Relaxed structures: Fm-3m Al(100) on P63mc ZnS(10-10) [4H polytype]

6 cells of Al(100) on 1 of ZnS(10-10), with [001] along [1-210]; the film is strained by +4.1% and −4.6% in the plane and +0.8% along its normal. The learned potential PET-MAD placed the film on the substrate, for up to three pairs of terminations. DFT then relaxed up to 6 Å on each side of the interface, with the rest of the substrate held and the rest of the film rigid, and the same atoms of each slab alone.

The interface (Al36S24Zn24), relaxed in r2SCAN+rVV10:
84
Lattice="3.7959 0 0 0 12.425 0 0 0 44.8" pbc="T T F"
S 3.791 0.62 7.007
Zn 3.795 2.664 7.687
S 1.896 9.954 8.139
Zn 1.893 12.233 8.068
S 1.896 3.836 8.233
Zn 1.893 6.008 8.812
Zn 3.795 9.543 9.282
S 3.792 7.029 9.39
S 1.897 0.694 10.384
Zn 1.897 2.979 10.517
S 3.795 3.869 11.527
Zn 3.795 12.41 11.536
Zn 0 6.196 11.599
S 3.795 10.081 11.561
S 1.898 6.989 12.641
Zn 1.898 9.319 12.641
S 0 0.776 13.737
Zn 0 3.107 13.737
S 1.898 3.886 14.833
Zn 1.898 6.209 14.833
S 1.898 10.098 14.833
Zn 1.898 12.422 14.833
S 0 6.989 15.928
Zn 0 9.319 15.928
S 1.898 0.776 17.024
Zn 1.898 3.107 17.024
S 0 3.886 18.12
Zn 0 6.209 18.12
S 0 10.098 18.12
Zn 0 12.422 18.12
S 1.898 6.989 19.216
Zn 1.898 9.319 19.216
S 0 0.776 20.312
Zn 0 3.107 20.312
Zn 1.892 6.14 21.349
S 1.897 10.157 21.36
Zn 1.897 0.067 21.495
S 1.896 3.836 21.484
S 3.789 7.01 22.332
Zn 3.794 9.343 22.386
Zn 1.884 3.1 23.739
S 1.888 0.779 23.753
Zn 3.777 6.151 24.431
S 0 10.12 24.543
S 3.779 3.905 24.857
Zn 3.785 0.023 24.965
S 1.879 7.012 25.45
Zn 1.899 9.361 25.658
Al 3.746 4.192 27.407
Al 3.744 0.252 27.625
Al 1.847 2.259 27.737
Al 1.842 6.366 27.672
Al 3.738 8.591 27.887
Al 1.843 10.576 27.887
Al 1.843 4.34 29.596
Al 3.739 6.367 29.622
Al 1.842 0.259 29.686
Al 3.741 2.321 29.667
Al 1.841 8.458 29.767
Al 3.739 10.594 29.785
Al 3.738 0.25 31.708
Al 1.841 2.305 31.707
Al 3.738 4.346 31.66
Al 1.841 6.383 31.665
Al 3.738 8.472 31.713
Al 1.841 10.565 31.744
Al 1.841 0.208 33.701
Al 3.739 2.278 33.701
Al 1.841 4.349 33.701
Al 3.739 6.42 33.701
Al 1.841 8.491 33.701
Al 3.739 10.562 33.701
Al 3.741 0.206 35.719
Al 1.843 2.276 35.719
Al 3.741 4.347 35.719
Al 1.843 6.418 35.719
Al 3.741 8.489 35.719
Al 1.843 10.56 35.719
Al 1.843 0.208 37.768
Al 3.741 2.279 37.768
Al 1.843 4.35 37.768
Al 3.741 6.42 37.768
Al 1.843 8.491 37.768
Al 3.741 10.562 37.768

The strained slab of Fm-3m Al(100) alone (Al36), relaxed in r2SCAN+rVV10:
36
Lattice="3.7959 0 0 0 12.425 0 0 0 24" pbc="T T F"
Al 3.727 0.216 7.051
Al 1.829 2.287 7.051
Al 3.727 4.357 7.051
Al 1.829 6.428 7.051
Al 3.727 8.499 7.051
Al 1.829 10.57 7.051
Al 1.829 0.216 9.039
Al 3.727 2.287 9.039
Al 1.829 4.357 9.039
Al 3.727 6.428 9.039
Al 1.829 8.499 9.039
Al 3.727 10.57 9.039
Al 3.727 0.216 11.027
Al 1.829 2.287 11.027
Al 3.727 4.358 11.027
Al 1.829 6.428 11.027
Al 3.727 8.499 11.027
Al 1.829 10.57 11.027
Al 1.828 0.216 13.012
Al 3.726 2.287 13.012
Al 1.828 4.357 13.012
Al 3.726 6.428 13.012
Al 1.828 8.499 13.012
Al 3.726 10.57 13.012
Al 3.728 0.214 15.031
Al 1.831 2.285 15.031
Al 3.728 4.356 15.031
Al 1.831 6.426 15.031
Al 3.728 8.497 15.031
Al 1.831 10.568 15.031
Al 1.83 0.216 17.079
Al 3.728 2.287 17.079
Al 1.83 4.358 17.079
Al 3.728 6.429 17.079
Al 1.83 8.5 17.079
Al 3.728 10.57 17.079
